Relaxed structures from a DFT study of NO adsorbed on Al/Co-terminated CoAl(110)

They can include metastable forms and reference structures, such as a clean host or a free molecule. Learned potentials proposed many of the starting structures, and made any amorphous part.

A slab (Al32Co32NO), relaxed in rev-vdW-DF2 with the first 32 atoms held:
66
Lattice="9.8332 0 0 -3.2777 9.2708 0 0 0 22.5" pbc="T T F"
Al 0 0 6
Co 2.458 0 6
Al 4.917 0 6
Co 7.375 0 6
Co -0.819 2.318 6
Al 1.639 2.318 6
Co 4.097 2.318 6
Al 6.555 2.318 6
Al -1.639 4.635 6
Co 0.819 4.635 6
Al 3.278 4.635 6
Co 5.736 4.635 6
Co -2.458 6.953 6
Al 0 6.953 6
Co 2.458 6.953 6
Al 4.917 6.953 6
Co 0.819 1.159 8.007
Al 3.278 1.159 8.007
Co 5.736 1.159 8.007
Al 8.194 1.159 8.007
Al 0 3.477 8.007
Co 2.458 3.477 8.007
Al 4.917 3.477 8.007
Co 7.375 3.477 8.007
Co -0.819 5.794 8.007
Al 1.639 5.794 8.007
Co 4.097 5.794 8.007
Al 6.555 5.794 8.007
Al -1.639 8.112 8.007
Co 0.819 8.112 8.007
Al 3.278 8.112 8.007
Co 5.736 8.112 8.007
Co 2.472 0.001 10.004
Al 4.917 0.001 10.037
Co 7.368 0.009 10.008
Al 1.639 2.318 9.995
Co 4.108 2.314 10.008
Al 6.555 2.318 9.997
Co 9.003 2.322 10.008
Co 0.806 4.635 10.004
Al 3.259 4.649 10.017
Co 5.743 4.627 10.008
Al 8.194 4.634 10.037
Co -2.455 6.94 10.004
Al 0 6.953 10.017
Co 2.455 6.966 10.004
Al 4.917 6.953 9.995
Al -3.259 9.258 10.017
Co 0.874 1.186 11.928
Co 2.404 3.449 11.928
Co 4.105 5.855 11.928
Co 5.728 8.051 11.928
Co -0.813 5.803 11.956
Co 0.814 8.104 11.956
Al 8.334 1.06 12.071
Co 5.827 1.287 12.051
Co 7.284 3.348 12.051
Al 4.777 3.575 12.07
Al 1.654 5.784 12.14
Al -1.654 8.123 12.14
Al 3.319 1.162 12.161
Al -0.041 3.473 12.161
Al 6.566 5.754 12.161
Al 3.267 8.151 12.161
N 6.555 2.318 13.368
O 6.554 2.319 14.579

A slab (Al32Co32NO), relaxed in rev-vdW-DF2 with the first 32 atoms held:
66
Lattice="9.8332 0 0 -3.2777 9.2708 0 0 0 22.5" pbc="T T F"
Al 0 0 6
Co 2.458 0 6
Al 4.917 0 6
Co 7.375 0 6
Co -0.819 2.318 6
Al 1.639 2.318 6
Co 4.097 2.318 6
Al 6.555 2.318 6
Al -1.639 4.635 6
Co 0.819 4.635 6
Al 3.278 4.635 6
Co 5.736 4.635 6
Co -2.458 6.953 6
Al 0 6.953 6
Co 2.458 6.953 6
Al 4.917 6.953 6
Co 0.819 1.159 8.007
Al 3.278 1.159 8.007
Co 5.736 1.159 8.007
Al 8.194 1.159 8.007
Al 0 3.477 8.007
Co 2.458 3.477 8.007
Al 4.917 3.477 8.007
Co 7.375 3.477 8.007
Co -0.819 5.794 8.007
Al 1.639 5.794 8.007
Co 4.097 5.794 8.007
Al 6.555 5.794 8.007
Al -1.639 8.112 8.007
Co 0.819 8.112 8.007
Al 3.278 8.112 8.007
Co 5.736 8.112 8.007
Al 0.002 0.007 10.013
Co 2.458 0.01 9.993
Al 4.918 0.007 10.015
Co -0.816 2.32 9.998
Al 1.638 2.321 10.019
Co 4.098 2.32 9.999
Al 6.558 2.32 10.011
Al -1.64 4.635 10.013
Co 0.816 4.637 9.995
Al 3.256 4.615 9.958
Co 5.728 4.649 10.033
Al 4.918 6.946 9.984
Co 7.358 6.947 10.037
Al 0.001 6.958 10.006
Co 2.471 6.96 10.033
Co 4.111 9.248 10.043
Co 0.822 1.162 11.936
Co 5.733 1.183 11.937
Co 2.483 3.517 11.922
Co 7.381 3.48 11.937
Co 4.086 5.742 11.937
Co -0.826 5.804 11.925
Co 0.817 8.124 11.935
Co 5.665 8.105 11.967
Al 3.282 1.18 12.136
Al 8.184 1.193 12.124
Al 0.011 3.49 12.136
Al 1.6 5.814 12.124
Al -1.607 8.12 12.084
Al 4.942 3.464 12.158
Al 6.63 5.741 12.306
Al 3.178 8.2 12.279
N 4.521 7.026 13.139
O 5.839 6.994 13.625

A slab (Al32Co32NO), relaxed in rev-vdW-DF2 with the first 32 atoms held:
66
Lattice="9.8332 0 0 -3.2777 9.2708 0 0 0 22.5" pbc="T T F"
Al 0 0 6
Co 2.458 0 6
Al 4.917 0 6
Co 7.375 0 6
Co -0.819 2.318 6
Al 1.639 2.318 6
Co 4.097 2.318 6
Al 6.555 2.318 6
Al -1.639 4.635 6
Co 0.819 4.635 6
Al 3.278 4.635 6
Co 5.736 4.635 6
Co -2.458 6.953 6
Al 0 6.953 6
Co 2.458 6.953 6
Al 4.917 6.953 6
Co 0.819 1.159 8.007
Al 3.278 1.159 8.007
Co 5.736 1.159 8.007
Al 8.194 1.159 8.007
Al 0 3.477 8.007
Co 2.458 3.477 8.007
Al 4.917 3.477 8.007
Co 7.375 3.477 8.007
Co -0.819 5.794 8.007
Al 1.639 5.794 8.007
Co 4.097 5.794 8.007
Al 6.555 5.794 8.007
Al -1.639 8.112 8.007
Co 0.819 8.112 8.007
Al 3.278 8.112 8.007
Co 5.736 8.112 8.007
Co 2.428 0.021 10.029
Co -0.789 2.296 10.031
Al 1.645 2.326 10.03
Co 4.096 2.32 9.993
Al 6.553 2.32 10.012
Co 0.822 4.634 9.993
Al 3.28 4.639 10.017
Co 5.735 4.636 9.995
Al 8.192 4.637 10.012
Al 4.914 6.949 10.017
Al 0.003 6.952 10.012
Co 2.459 6.953 9.995
Co 7.372 6.954 9.993
Al 1.641 9.269 10.012
Co 4.099 9.269 9.993
Al 6.55 9.262 10.031
Co 5.737 1.159 11.94
Co 2.472 3.496 11.94
Co 7.373 3.478 11.93
Co -0.82 5.794 11.94
Co 4.097 5.794 11.948
Co 0.82 8.111 11.93
Co 5.723 8.093 11.94
Al 3.338 1.154 12.085
Al 8.135 1.163 12.087
Al -0.024 3.531 12.086
Al 4.927 3.479 12.148
Al 1.639 5.806 12.148
Al 6.556 5.783 12.148
Al -1.615 8.057 12.085
Al 3.267 8.108 12.148
Co 0.82 1.159 12.189
N 0.824 1.157 13.827
O 0.827 1.156 14.993

A slab (Al32Co32NO), relaxed in rev-vdW-DF2 with the first 32 atoms held:
66
Lattice="9.8332 0 0 -3.2777 9.2708 0 0 0 22.5" pbc="T T F"
Al 0 0 6
Co 2.458 0 6
Al 4.917 0 6
Co 7.375 0 6
Co -0.819 2.318 6
Al 1.639 2.318 6
Co 4.097 2.318 6
Al 6.555 2.318 6
Al -1.639 4.635 6
Co 0.819 4.635 6
Al 3.278 4.635 6
Co 5.736 4.635 6
Co -2.458 6.953 6
Al 0 6.953 6
Co 2.458 6.953 6
Al 4.917 6.953 6
Co 0.819 1.159 8.007
Al 3.278 1.159 8.007
Co 5.736 1.159 8.007
Al 8.194 1.159 8.007
Al 0 3.477 8.007
Co 2.458 3.477 8.007
Al 4.917 3.477 8.007
Co 7.375 3.477 8.007
Co -0.819 5.794 8.007
Al 1.639 5.794 8.007
Co 4.097 5.794 8.007
Al 6.555 5.794 8.007
Al -1.639 8.112 8.007
Co 0.819 8.112 8.007
Al 3.278 8.112 8.007
Co 5.736 8.112 8.007
Al 4.911 0.005 10.03
Co 7.367 0.003 9.998
Al 1.64 2.314 9.982
Co 4.118 2.333 10.048
Al 6.564 2.312 9.98
Co 9.008 2.325 9.998
Co 0.803 4.638 9.998
Al 3.261 4.647 10.03
Co 5.728 4.611 10.047
Al 8.188 4.639 10.03
Co -2.454 6.947 10.001
Al -0.001 6.954 10.014
Co 2.451 6.968 9.998
Al 4.92 6.954 9.982
Al -3.265 9.261 10.014
Co -0.812 9.269 10.001
Co 0.864 1.188 11.922
Co 2.365 3.438 11.912
Co 4.103 5.895 11.912
Co 5.723 8.061 11.922
Co 5.834 1.261 12.015
Co 7.311 3.35 12.015
Co -0.817 5.808 11.95
Co 0.807 8.105 11.95
Al 8.323 1.068 12.077
Al 3.304 1.16 12.14
Al 1.652 5.785 12.128
Al 6.564 5.769 12.14
Al -1.659 8.126 12.149
Al -0.052 3.475 12.155
Al 3.262 8.161 12.155
Al 4.672 3.65 12.351
N 6.253 2.532 13.229
O 5.403 3.132 14.056
